Relaxed surfaces of Hf3N2 (R-3m)

Miller indices refer to the conventional cell with roughly a = 3.2 Å, c = 23.3 Å. A slab's termination, or an adsorbate's site, needn't be the most stable one. Unless it was free, the lattice is the bulk crystal's, which may come from another functional.

A (1 2 -3 14) slab (36 Hf and 24 N atoms), relaxed in r2SCAN:
60
Lattice="8.4905 0 0 0 9.1892 0 0 0 25.5401" pbc="T T F"
N 8.179 2.82 7.643
Hf 6.636 4.114 8.029
Hf 6.005 7.233 7.956
Hf 7.186 1.108 8.079
N 4.808 5.451 8.29
N 5.441 2.325 8.42
Hf 3.038 6.645 8.766
Hf 4.246 0.481 8.922
Hf 3.682 3.623 8.923
N 1.87 4.878 9.156
N 2.469 1.749 9.269
Hf 0.685 3.071 9.494
Hf 8.467 6.186 9.561
Hf 1.233 9.116 9.781
N 7.278 4.298 10.045
N 7.883 1.228 10.128
Hf 5.46 5.644 10.544
Hf 6.084 2.479 10.622
Hf 6.668 8.48 10.642
N 4.841 0.64 11.049
N 4.237 3.746 10.961
Hf 2.418 5.063 11.4
Hf 3.033 1.925 11.499
Hf 3.64 7.914 11.496
N 1.21 3.169 11.792
N 1.833 0.078 11.896
Hf 7.888 4.495 12.226
Hf 0.003 1.359 12.287
Hf 0.602 7.378 12.376
N 6.686 2.614 12.751
N 7.263 8.704 12.789
Hf 4.856 3.939 13.164
Hf 5.455 0.77 13.254
Hf 6.061 6.823 13.314
N 3.625 2.051 13.644
N 4.249 8.149 13.748
Hf 2.425 0.203 14.041
Hf 1.818 3.403 14.044
Hf 3.041 6.255 14.14
N 0.617 1.488 14.491
N 1.221 7.572 14.58
Hf 7.28 2.838 14.898
Hf 7.864 8.839 14.918
Hf 8.489 5.674 14.996
N 6.066 0.901 15.412
N 6.67 7.019 15.495
Hf 4.225 2.202 15.759
Hf 5.481 5.132 15.979
Hf 4.773 8.247 16.046
N 2.989 0.38 16.271
N 3.588 6.44 16.384
Hf 1.212 1.648 16.618
Hf 1.777 7.694 16.617
Hf 2.42 4.673 16.774
N 0.017 8.992 17.12
N 0.65 5.866 17.25
Hf 6.763 1.02 17.461
Hf 7.312 7.204 17.511
Hf 7.943 4.085 17.584
N 5.77 8.498 17.898
